Relaxed structures from a DFT study of an O vacancy in a stack of amorphous HfO2 between TiN(111) electrodes with 5.2 more O per nm²

They can include metastable forms and reference structures, such as a clean host or a free molecule. Learned potentials proposed many of the starting structures, and made any amorphous part.

A periodic cell (Hf53N45O117Ti60), relaxed in r2SCAN:
275
Lattice="10.79 0 0 0.415 10.782 0 -0.3295 0.1799 26.0816" pbc="T T T"
Ti 8.875 4.624 0.018
Ti 9.611 7.454 -0.002
Ti 8.002 1.756 0.051
Ti 5.881 3.927 0.085
Ti 6.679 6.77 0.067
Ti 4.713 8.949 0.068
Ti 7.571 9.726 0.054
N 8.437 0.086 1.142
N 0.509 0.794 1.135
N 3.392 1.507 1.12
N 6.31 2.222 1.133
N 1.327 3.686 1.099
N 4.204 4.417 1.1
N 7.167 5.098 1.143
N 10.057 5.839 1.142
N 2.18 6.567 1.1
N 7.967 7.998 1.131
N 10.877 8.699 1.097
N 3 9.46 1.097
N 9.222 2.968 1.159
N 5.064 7.277 1.183
N 5.928 10.167 1.17
Ti 6.733 0.573 2.343
Ti 9.645 1.277 2.311
Ti 1.742 1.995 2.315
Ti 4.657 2.718 2.314
Ti 7.552 3.436 2.342
Ti 10.47 4.171 2.323
Ti 2.583 4.886 2.297
Ti 5.467 5.595 2.328
Ti 8.39 6.309 2.326
Ti 0.505 7.044 2.287
Ti 3.414 7.746 2.315
Ti 6.326 8.469 2.347
Ti 9.238 9.193 2.329
Ti 1.343 9.916 2.314
Ti 4.243 10.637 2.315
N 2.166 0.33 3.578
N 5.072 1.046 3.592
N 7.983 1.765 3.599
N 0.092 2.481 3.582
N 2.992 3.198 3.568
N 5.901 3.913 3.591
N 8.812 4.628 3.596
N 0.92 5.358 3.571
N 3.823 6.08 3.58
N 6.735 6.79 3.594
N 9.638 7.511 3.574
N 1.755 8.239 3.565
N 4.656 8.967 3.587
N 7.569 9.669 3.601
N 10.474 10.391 3.583
Ti 0.494 0.799 4.847
Ti 4.242 4.393 4.819
Ti 10.037 5.83 4.841
Ti 2.163 6.555 4.817
Ti 10.895 8.712 4.848
Ti 3.007 9.441 4.85
Ti 8.402 0.103 4.862
Ti 3.414 1.514 4.865
Ti 6.308 2.237 4.869
Ti 9.226 2.937 4.872
Ti 1.342 3.67 4.851
Ti 7.167 5.132 4.853
Ti 5.066 7.289 4.861
Ti 7.981 7.981 4.852
Ti 5.901 10.158 4.868
N 6.745 0.568 6.043
N 4.659 2.7 6.035
N 2.567 4.867 5.974
N 5.498 5.62 6.019
N 8.379 6.289 6.029
N 0.495 7.045 6.008
N 3.424 7.759 6.028
N 9.244 9.2 6.016
N 9.624 1.288 6.054
N 1.761 2.019 6.052
N 7.565 3.436 6.069
N 10.473 4.152 6.071
N 6.33 8.472 6.079
N 1.308 9.889 6.06
N 4.256 10.641 6.071
Ti 2.154 0.31 7.124
Ti 0.948 5.405 7.132
Ti 3.789 6.021 7.107
Ti 9.6 7.492 7.074
Ti 1.796 8.196 7.136
Ti 5.146 1.037 7.209
Ti 7.959 1.754 7.236
Ti 0.082 2.446 7.18
Ti 3.053 3.265 7.16
Ti 5.85 3.934 7.156
Ti 8.809 4.666 7.234
Ti 6.756 6.758 7.217
Ti 4.651 8.976 7.209
Ti 7.602 9.679 7.151
Ti 10.402 10.433 7.203
O 1.364 3.677 8.293
O 5.045 7.262 8.347
O 3.392 1.516 8.387
O 6.314 2.377 8.399
O 10.062 5.921 8.435
O 2.863 9.447 8.423
O 6.063 10.043 8.435
O 9.212 2.865 8.498
O 4.291 4.534 8.529
O 7.111 5.026 8.457
O 10.917 8.706 8.486
O 8.12 8.105 8.595
O 0.397 0.758 8.668
O 2.262 6.249 8.664
O 8.466 0.119 8.805
Hf 1.431 9.934 9.823
Hf 4.12 6.36 9.863
Hf 9.954 7.458 9.861
Hf 9.515 1.632 10.122
Hf 6.705 3.763 10.061
Hf 1.295 4.566 10.054
Hf 7.2 9.422 10.108
Hf 3.557 1.357 10.289
O 10.742 3.216 10.656
O 7.649 2.079 10.812
O 5.052 2.597 10.831
O 5.563 10.814 10.843
O 0.269 6.12 10.88
O 3.185 7.806 10.93
O 5.882 8.106 10.93
O 3.045 10.485 10.91
O 0.556 8.602 11.043
O 2.429 2.897 11.085
O 8.033 5.083 11.191
O 8.616 8.132 11.165
O 0.127 0.549 11.385
O 2.729 5.388 11.352
Hf 4.458 9.206 11.911
O 7.853 10.354 11.918
Hf 4.109 3.972 12.14
Hf 1.567 7.112 12.149
Hf 6.232 1.282 12.17
Hf 6.429 5.962 12.203
O 9.441 2.502 12.649
Hf 0.796 2.767 12.606
Hf 8.983 4.499 12.967
O 0.236 4.616 13.008
O 2.513 8.931 12.997
O 2.278 1.146 13.143
Hf 8.803 8.854 13.093
Hf 1.245 10.537 13.297
O 5.312 10.566 13.345
O 10.598 7.738 13.408
O 4.785 2.436 13.468
O 5.044 5.203 13.456
O 7.428 7.364 13.489
O 4.832 7.926 13.513
O 10.017 10.441 13.742
O 2.58 3.773 13.79
O 6.982 1.427 14.135
O 2.067 6.597 14.151
O 0.323 1.671 14.411
Hf 9.103 1.52 14.49
Hf 6.258 3.683 14.475
O 8.403 3.474 14.696
Hf 3.1 2.04 14.808
O 9.282 5.74 14.793
Hf 3.285 8.245 14.85
O 7.751 9.526 14.889
Hf 6.245 7.408 15.143
Hf 6.114 10.83 15.121
O 2.01 9.918 15.178
Hf 0.105 6.771 15.273
Hf 2.891 5.019 15.503
O 6.637 5.483 15.625
O 4.564 3.83 15.707
O 4.264 6.656 15.707
O 5.12 9.102 15.782
O 4.22 0.989 16.103
O 10.251 8.559 16.091
O 0.992 5.133 16.234
O 2.285 2.825 16.435
Hf 8.521 4.681 16.428
O 8.777 1.024 16.47
O 1.861 7.525 16.486
O 6.963 3.207 16.701
Hf 8.703 9.72 16.83
O 7.242 8.086 16.951
Hf 1.228 9.427 16.983
O 9.896 3.364 17.271
O 6.872 10.769 17.259
O 9.777 6.115 17.402
Hf 5.44 4.717 17.537
O 3.351 5.133 17.568
O 1.573 0.469 17.667
O 3.383 9.048 17.706
Hf 5.443 9.197 17.949
O 10.43 10.328 17.902
Hf 10.521 1.546 18.039
O 7.349 5.367 17.958
Hf 3.154 1.871 18.132
Hf 7.121 1.842 18.228
Hf 0.414 4.728 18.239
Hf 3.014 7.036 18.219
O 5.141 2.785 18.286
O 5.097 7.091 18.273
Hf 8.263 7.055 18.571
O 8.597 9.123 18.825
O 1.061 2.826 19.002
O 1.207 8.673 18.958
O 4.556 10.841 18.98
O 8.978 1.638 19.307
O 1.585 5.992 19.368
Hf 2.653 10.134 19.545
O 7.228 3.385 19.739
O 5.108 5.029 19.749
O 6.245 1.103 19.904
O 9.855 4.66 19.85
O 5.958 8.848 19.908
Hf 10.293 9.43 19.937
O 3.382 2.739 20.009
O 0.482 0.33 20.081
O 3.416 7.841 20.143
O 7.481 6.604 20.312
Hf 5.321 3.065 20.456
Hf 5.366 6.854 20.552
Hf 1.761 1.91 20.902
Hf 8.87 3.137 20.856
Hf 5.559 10.596 20.984
Hf 9.472 6.333 21.152
O 0.075 7.847 21.18
Hf 1.926 6.795 21.257
O 3.227 10.813 21.48
O -0.093 2.612 21.858
O 4.92 1.597 22.017
O 3.657 6.038 21.978
O 10.068 10.194 22.001
O 8.501 4.718 22.167
O 0.595 5.519 22.171
O 7.296 10.235 22.205
O 7.76 2.096 22.358
O 2.492 3.324 22.438
O 5.61 4.057 22.407
O 6.222 6.821 22.464
O 5.044 9.121 22.466
O 8.85 7.642 22.617
O 1.879 8.403 22.563
Hf 8.456 0.42 23.22
Hf 7.042 8.51 23.201
Hf 0.674 3.796 23.341
Hf 10.697 8.572 23.251
Hf 3.765 4.631 23.378
Hf 7.082 5.275 23.442
Hf 3.34 9.518 23.355
Hf 5.956 2.258 23.547
O 8.883 9.442 24.497
O 2.189 5 24.649
O 0.955 9.944 24.618
O 6.58 0.704 24.698
O 4.362 2.951 24.712
O 7.15 3.62 24.745
O 5.164 5.62 24.713
O 9.293 1.411 24.805
O 1.311 2.312 24.774
O 10.137 4.319 24.813
O 7.938 6.485 24.823
O 0.133 7.265 24.795
O 3.226 8.052 24.819
O 3.893 10.802 24.81
O 6.083 8.648 24.939
Ti 1.784 0.568 26
Ti 0.572 5.587 26.047
Ti 4.709 1.196 26.079
Ti 10.526 2.624 26.076
Ti 2.641 3.331 26.073
Ti 3.523 6.345 26.052
Ti 1.446 8.43 26.058
Ti 10.211 10.566 26.062

A periodic cell (Hf53N45O117Ti60), relaxed in r2SCAN:
275
Lattice="10.79 0 0 0.415 10.782 0 -0.3295 0.1799 26.0816" pbc="T T T"
Ti 8.817 4.607 0.02
Ti 9.551 7.438 0.005
Ti 7.934 1.736 0.061
Ti 5.815 3.91 0.089
Ti 6.601 6.752 0.063
Ti 4.642 8.926 0.075
Ti 7.486 9.715 0.058
N 0.433 0.776 1.137
N 3.316 1.488 1.117
N 6.236 2.204 1.138
N 1.257 3.666 1.1
N 4.133 4.397 1.103
N 7.096 5.081 1.143
N 9.986 5.825 1.15
N 2.108 6.547 1.103
N 7.894 7.98 1.129
N 10.804 8.679 1.104
N 2.926 9.441 1.103
N 8.358 0.066 1.15
N 9.149 2.949 1.162
N 4.987 7.256 1.19
N 5.847 10.148 1.178
Ti 6.657 0.553 2.344
Ti 9.568 1.26 2.319
Ti 1.663 1.974 2.319
Ti 4.579 2.701 2.317
Ti 7.475 3.419 2.347
Ti 10.393 4.152 2.321
Ti 2.509 4.864 2.303
Ti 5.388 5.574 2.331
Ti 8.312 6.288 2.326
Ti 0.43 7.026 2.294
Ti 3.339 7.727 2.328
Ti 6.244 8.444 2.348
Ti 9.161 9.173 2.331
Ti 1.261 9.896 2.317
Ti 4.163 10.621 2.312
N 2.077 0.31 3.582
N 4.987 1.026 3.59
N 7.898 1.744 3.6
N 10.792 2.462 3.588
N 2.907 3.18 3.573
N 5.813 3.894 3.595
N 8.724 4.606 3.595
N 0.835 5.339 3.568
N 3.736 6.054 3.584
N 6.646 6.766 3.595
N 9.557 7.493 3.574
N 1.67 8.221 3.573
N 4.565 8.939 3.591
N 7.482 9.65 3.6
N 10.39 10.376 3.592
Ti 1.247 3.657 4.847
Ti 4.149 4.379 4.83
Ti 9.943 5.808 4.832
Ti 2.073 6.535 4.829
Ti 7.894 7.966 4.838
Ti 2.909 9.424 4.848
Ti 8.314 0.084 4.868
Ti 0.4 0.781 4.866
Ti 3.334 1.498 4.852
Ti 6.213 2.211 4.865
Ti 9.125 2.915 4.879
Ti 7.06 5.116 4.856
Ti 4.965 7.239 4.877
Ti 10.807 8.705 4.853
Ti 5.79 10.125 4.854
N 6.655 0.547 6.037
N 4.573 2.683 6.042
N 10.359 4.126 6.042
N 2.467 4.857 5.992
N 8.29 6.271 6.018
N 0.39 7.036 6.006
N 9.148 9.186 6.004
N 4.168 10.622 6.044
N 9.531 1.259 6.078
N 1.653 2 6.06
N 7.466 3.408 6.08
N 5.391 5.582 6.059
N 3.324 7.72 6.051
N 6.218 8.432 6.053
N 1.213 9.884 6.088
Ti 2.11 0.282 7.096
Ti 2.913 3.214 7.131
Ti 5.825 3.888 7.134
Ti 0.797 5.381 7.102
Ti 9.481 7.491 7.078
Ti 7.488 9.645 7.122
Ti 5.046 0.997 7.195
Ti 10.735 2.477 7.194
Ti 8.728 4.645 7.23
Ti 3.663 5.998 7.179
Ti 6.677 6.745 7.206
Ti 1.682 8.152 7.167
Ti 4.545 8.975 7.201
Ti 10.265 10.391 7.241
Ti 7.879 1.708 7.269
O 1.252 3.666 8.275
O 4.957 7.242 8.308
O 3.301 1.522 8.387
O 6.23 2.362 8.429
O 9.938 5.918 8.402
O 2.775 9.461 8.419
O 5.919 10.007 8.404
O 6.996 5.018 8.466
O 1.996 6.441 8.473
O 7.971 8.027 8.522
O 10.816 8.702 8.511
O 9.115 2.905 8.622
O 8.565 10.672 8.636
O 0.167 0.762 8.814
O 3.83 4.746 9.003
Hf 1.796 4.716 9.875
Hf 10.042 7.352 9.877
Hf 1.457 9.991 9.887
Hf 6.969 3.678 10.045
Hf 7.305 9.481 9.981
Hf 4.438 6.557 10.082
Hf 3.746 1.419 10.253
Hf 9.864 1.949 10.361
O 0.336 3.426 10.731
O 5.288 2.624 10.846
O 0.552 6.115 10.787
O 5.862 8.109 10.833
O 5.704 10.842 10.824
O 7.86 1.999 10.851
O 3.231 7.938 10.898
O 3.16 10.598 10.872
O 2.724 2.979 11.123
O 8.341 5.056 11.129
O 8.641 8.059 11.106
O 0.584 8.631 11.05
O 0.329 0.626 11.444
O 2.999 5.549 11.465
Hf 4.548 9.296 11.897
O 7.965 10.312 11.878
Hf 4.377 4.062 12.1
Hf 6.752 5.973 12.12
Hf 6.399 1.27 12.158
Hf 1.665 7.164 12.153
O 9.681 2.603 12.552
Hf 1.104 2.98 12.674
Hf 9.197 4.56 12.991
Hf 8.93 8.879 13.039
O 2.607 9.028 12.991
O 2.491 1.261 13.225
O 0.419 4.785 13.165
O 5.46 10.639 13.329
Hf 1.422 10.687 13.347
O 5.007 2.535 13.439
O 5.352 5.298 13.421
O 10.666 7.694 13.364
O 7.536 7.418 13.474
O 4.908 8.026 13.494
O 10.176 10.476 13.688
O 2.779 3.881 13.78
O 7.147 1.442 14.113
O 2.178 6.675 14.162
O 0.449 1.78 14.365
Hf 9.252 1.535 14.463
Hf 6.443 3.733 14.461
O 8.582 3.491 14.678
Hf 3.386 2.156 14.843
O 9.348 5.79 14.844
Hf 3.388 8.303 14.839
O 7.921 9.569 14.861
Hf 6.318 7.387 15.095
Hf 6.28 10.829 15.107
Hf 0.215 6.771 15.238
O 2.11 9.947 15.207
Hf 2.98 5.088 15.519
O 6.758 5.486 15.646
O 4.685 3.876 15.664
O 4.376 6.68 15.655
O 5.251 9.122 15.765
O 4.401 1.002 16.104
O 10.371 8.555 16.072
O 1.078 5.142 16.245
O 8.993 0.996 16.401
O 2.44 2.853 16.43
Hf 8.628 4.688 16.451
O 1.968 7.518 16.498
O 7.073 3.187 16.681
Hf 8.817 9.705 16.814
O 7.343 8.086 16.91
Hf 1.318 9.417 16.991
O 9.989 3.362 17.278
O 7.015 10.785 17.255
O 9.85 6.109 17.449
Hf 5.534 4.727 17.536
O 3.468 5.171 17.556
O 1.646 0.475 17.672
O 3.474 9.054 17.703
Hf 5.536 9.207 17.932
O 10.514 10.306 17.923
Hf 10.589 1.533 18.038
O 7.432 5.347 17.98
Hf 3.22 1.877 18.154
Hf 3.096 7.052 18.242
Hf 7.167 1.853 18.252
O 5.207 2.81 18.284
Hf 0.473 4.733 18.265
O 5.186 7.113 18.264
Hf 8.316 7.058 18.576
O 8.67 9.115 18.82
O 1.134 2.82 19
O 1.293 8.661 18.973
O 4.622 10.855 18.967
O 9.026 1.639 19.292
O 1.671 5.981 19.375
Hf 2.725 10.137 19.55
O 7.274 3.392 19.752
O 5.162 5.054 19.762
O 6.292 1.111 19.914
O 9.916 4.638 19.873
O 6.032 8.865 19.891
Hf 10.357 9.427 19.94
O 3.437 2.752 20.018
O 0.542 0.327 20.088
O 3.484 7.851 20.159
O 7.527 6.616 20.318
Hf 5.368 3.085 20.471
Hf 5.426 6.88 20.564
Hf 1.807 1.911 20.912
Hf 8.912 3.124 20.871
Hf 5.602 10.595 20.984
Hf 9.5 6.324 21.161
O 0.097 7.838 21.18
Hf 1.954 6.805 21.259
O 3.289 10.802 21.481
O -0.067 2.592 21.861
O 4.944 1.595 22.007
O 3.664 6.049 22.004
O 10.08 10.189 21.991
O 8.526 4.705 22.174
O 0.627 5.524 22.174
O 7.306 10.22 22.224
O 7.763 2.09 22.364
O 2.491 3.31 22.445
O 5.604 4.055 22.42
O 5.086 9.069 22.423
O 6.255 6.796 22.47
O 8.871 7.632 22.623
O 1.884 8.44 22.552
Hf 8.457 0.404 23.206
Hf 7.066 8.488 23.237
Hf 10.702 8.565 23.259
Hf 3.401 9.468 23.34
Hf 0.668 3.795 23.357
Hf 3.752 4.631 23.39
Hf 7.093 5.245 23.439
Hf 5.94 2.248 23.563
O 8.818 9.434 24.491
O 2.149 4.977 24.649
O 0.856 9.932 24.649
O 6.501 0.685 24.716
O 4.326 2.931 24.706
O 5.124 5.612 24.721
O 9.225 1.393 24.821
O 1.253 2.295 24.776
O 7.112 3.606 24.76
O 10.081 4.301 24.8
O 7.883 6.493 24.821
O 0.086 7.247 24.797
O 3.168 8.028 24.818
O 3.828 10.778 24.802
O 6.008 8.633 24.93
Ti 1.709 0.542 25.999
Ti 0.497 5.567 26.05
Ti 4.643 1.178 26.078
Ti 10.457 2.609 26.076
Ti 2.578 3.314 26.078
Ti 3.457 6.325 26.056
Ti 1.375 8.413 26.068
Ti 10.132 10.548 26.075

A periodic cell (Hf53N45O118Ti60), relaxed in r2SCAN:
276
Lattice="10.79 0 0 0.415 10.782 0 -0.3295 0.1799 26.0816" pbc="T T T"
Ti 8.854 4.594 0.019
Ti 9.591 7.418 0.001
Ti 7.977 1.725 0.053
Ti 5.861 3.895 0.085
Ti 6.656 6.743 0.064
Ti 4.69 8.915 0.067
Ti 7.543 9.699 0.054
N 8.412 0.054 1.144
N 0.482 0.762 1.135
N 3.368 1.475 1.112
N 6.287 2.191 1.136
N 1.304 3.654 1.095
N 4.181 4.386 1.095
N 7.145 5.067 1.142
N 10.036 5.807 1.147
N 2.155 6.534 1.101
N 7.945 7.968 1.129
N 10.854 8.667 1.096
N 2.973 9.431 1.093
N 9.201 2.934 1.158
N 5.04 7.244 1.182
N 5.901 10.136 1.169
Ti 6.71 0.538 2.343
Ti 9.621 1.243 2.318
Ti 1.712 1.959 2.31
Ti 4.632 2.684 2.308
Ti 7.531 3.4 2.339
Ti 10.446 4.138 2.323
Ti 2.558 4.852 2.293
Ti 5.443 5.562 2.324
Ti 8.366 6.276 2.324
Ti 0.481 7.013 2.291
Ti 3.388 7.716 2.306
Ti 6.3 8.433 2.343
Ti 9.214 9.16 2.33
Ti 1.316 9.886 2.318
Ti 4.217 10.606 2.31
N 2.133 0.297 3.574
N 5.045 1.013 3.584
N 7.961 1.726 3.602
N 0.065 2.441 3.583
N 2.962 3.162 3.558
N 5.877 3.875 3.584
N 8.789 4.588 3.593
N 0.894 5.323 3.566
N 3.792 6.044 3.567
N 6.708 6.753 3.589
N 9.613 7.475 3.576
N 1.724 8.206 3.564
N 4.621 8.931 3.58
N 7.54 9.635 3.6
N 10.445 10.355 3.589
Ti 3.382 1.479 4.841
Ti 1.31 3.628 4.845
Ti 4.215 4.355 4.809
Ti 7.139 5.09 4.843
Ti 10.015 5.787 4.839
Ti 2.138 6.522 4.81
Ti 5.025 7.244 4.849
Ti 7.951 7.948 4.838
Ti 2.969 9.398 4.841
Ti 8.377 0.063 4.872
Ti 0.461 0.761 4.869
Ti 6.288 2.2 4.86
Ti 9.2 2.894 4.883
Ti 10.862 8.683 4.858
Ti 5.858 10.118 4.859
N 6.714 0.53 6.036
N 4.629 2.66 6.015
N 2.533 4.834 5.966
N 5.472 5.572 6
N 8.36 6.251 6.018
N 0.471 7.011 6.006
N 3.38 7.717 6.034
N 9.209 9.159 6.015
N 4.219 10.615 6.041
N 9.599 1.239 6.093
N 1.708 1.963 6.066
N 7.545 3.389 6.075
N 10.453 4.115 6.058
N 6.29 8.427 6.053
N 1.267 9.861 6.081
Ti 2.161 0.253 7.112
Ti 3.012 3.222 7.127
Ti 5.805 3.89 7.143
Ti 0.902 5.363 7.123
Ti 3.776 5.952 7.095
Ti 9.574 7.457 7.08
Ti 1.752 8.179 7.146
Ti 7.568 9.642 7.144
Ti 5.103 0.996 7.187
Ti 0.03 2.457 7.194
Ti 8.795 4.614 7.217
Ti 6.73 6.717 7.182
Ti 4.604 8.954 7.172
Ti 7.927 1.695 7.26
Ti 10.336 10.365 7.259
O 1.351 3.668 8.316
O 5.016 7.202 8.28
O 3.359 1.495 8.362
O 6.309 2.363 8.423
O 4.2 4.395 8.367
O 7.11 5.013 8.408
O 10.029 5.892 8.422
O 2.8 9.442 8.432
O 5.951 10 8.398
O 10.883 8.621 8.54
O 9.204 2.826 8.568
O 8.054 8.017 8.591
O 2.332 6.28 8.686
O 8.596 10.661 8.737
O 0.206 0.65 8.854
Hf 4.079 6.751 9.941
Hf 9.808 7.378 9.871
Hf 6.849 3.751 10.004
Hf 1.503 4.668 10.023
Hf 7.207 9.509 9.992
Hf 1.441 9.85 9.961
Hf 3.679 1.48 10.247
Hf 9.729 1.782 10.315
O 0.139 3.321 10.713
O 5.437 5.328 10.712
O 5.218 0.142 10.817
O 7.752 2.043 10.767
O 5.174 2.727 10.849
O 0.351 6.149 10.809
O 2.853 8.107 10.82
O 5.564 8.191 10.788
O 3.092 10.681 10.886
O 2.597 3.056 11.112
O 8.278 5.074 11.089
O 0.242 8.67 11.128
O 8.33 7.891 11.215
O 2.868 5.611 11.392
O 0.265 0.586 11.495
O 7.922 10.34 11.849
Hf 4.411 9.397 11.933
Hf 6.343 1.37 12.145
Hf 4.245 4.151 12.141
Hf 6.825 6.141 12.114
Hf 1.42 7.202 12.196
O 9.548 2.503 12.571
Hf 0.967 2.889 12.669
Hf 9.108 4.494 12.958
O 0.346 4.732 13.043
O 2.446 9.038 12.996
Hf 8.834 8.913 13.051
O 2.382 1.274 13.253
O 5.371 10.672 13.325
O 4.89 2.583 13.403
O 5.314 5.385 13.365
O 10.534 7.693 13.432
Hf 1.303 10.693 13.414
O 4.758 8.064 13.478
O 7.413 7.499 13.568
O 10.085 10.472 13.735
O 2.7 3.903 13.751
O 7.027 1.473 14.12
O 2.036 6.674 14.173
O 0.326 1.78 14.416
Hf 6.381 3.794 14.385
Hf 9.122 1.522 14.497
O 8.485 3.483 14.674
Hf 3.343 2.172 14.829
O 9.318 5.733 14.822
Hf 3.265 8.29 14.826
O 7.891 9.658 14.869
Hf 6.181 7.368 15.145
Hf 6.201 10.831 15.109
O 2.048 9.95 15.239
Hf 0.11 6.775 15.323
Hf 2.892 5.063 15.536
O 4.631 3.889 15.629
O 4.259 6.673 15.635
O 6.685 5.491 15.663
O 5.165 9.122 15.767
O 4.324 1.011 16.106
O 10.305 8.579 16.111
O 1.009 5.133 16.269
O 2.396 2.885 16.41
Hf 8.565 4.681 16.444
O 8.862 1.033 16.467
O 1.894 7.518 16.531
O 7.017 3.205 16.703
Hf 8.75 9.729 16.831
O 7.284 8.101 16.896
Hf 1.265 9.424 17.027
O 9.927 3.37 17.293
O 6.928 10.783 17.259
O 9.8 6.135 17.411
Hf 5.501 4.704 17.534
O 3.431 5.16 17.557
O 1.601 0.489 17.678
O 3.417 9.059 17.724
Hf 5.477 9.219 17.937
O 10.461 10.328 17.932
O 7.392 5.363 17.98
Hf 10.547 1.547 18.057
Hf 3.179 1.886 18.147
Hf 7.149 1.849 18.238
Hf 3.061 7.045 18.241
O 5.146 7.114 18.239
O 5.168 2.793 18.28
Hf 0.418 4.741 18.28
Hf 8.269 7.075 18.569
O 8.616 9.131 18.833
O 1.101 2.838 18.997
O 1.244 8.68 19.001
O 4.579 10.864 18.975
O 8.996 1.638 19.317
O 1.63 5.985 19.373
Hf 2.686 10.151 19.563
O 7.247 3.391 19.745
O 5.137 5.047 19.751
O 6.266 1.11 19.908
O 9.874 4.648 19.87
O 5.982 8.859 19.891
O 3.407 2.756 20.013
Hf 10.312 9.438 19.956
O 0.506 0.346 20.09
O 3.455 7.834 20.156
O 7.499 6.625 20.316
Hf 5.344 3.074 20.465
Hf 5.394 6.867 20.563
Hf 1.782 1.921 20.913
Hf 8.879 3.125 20.878
Hf 5.585 10.597 20.984
Hf 9.473 6.329 21.154
O 0.073 7.839 21.185
Hf 1.934 6.798 21.263
O 3.251 10.813 21.489
O -0.08 2.61 21.857
O 4.93 1.593 22.011
O 3.654 6.038 21.994
O 10.07 10.188 22.002
O 8.504 4.712 22.171
O 0.608 5.517 22.171
O 7.302 10.219 22.202
O 7.762 2.087 22.362
O 2.496 3.312 22.441
O 5.608 4.048 22.41
O 5.062 9.091 22.44
O 6.233 6.801 22.468
O 8.852 7.63 22.623
O 1.876 8.421 22.552
Hf 8.449 0.406 23.224
Hf 7.052 8.495 23.211
Hf 10.694 8.561 23.261
Hf 3.368 9.486 23.347
Hf 0.676 3.794 23.354
Hf 3.764 4.624 23.384
Hf 7.082 5.253 23.45
Hf 5.947 2.243 23.559
O 8.86 9.421 24.493
O 2.173 4.977 24.647
O 0.918 9.923 24.633
O 6.562 0.673 24.692
O 4.343 2.929 24.709
O 7.14 3.595 24.749
O 5.157 5.599 24.716
O 9.275 1.386 24.812
O 1.291 2.289 24.769
O 10.115 4.292 24.809
O 7.928 6.468 24.825
O 0.118 7.237 24.791
O 3.207 8.023 24.81
O 3.874 10.775 24.805
O 6.058 8.621 24.933
Ti 1.758 0.533 25.998
Ti 0.548 5.561 26.046
Ti 3.499 6.316 26.049
Ti 4.694 1.171 26.072
Ti 10.505 2.593 26.075
Ti 2.622 3.301 26.069
Ti 1.422 8.397 26.057
Ti 10.186 10.538 26.069
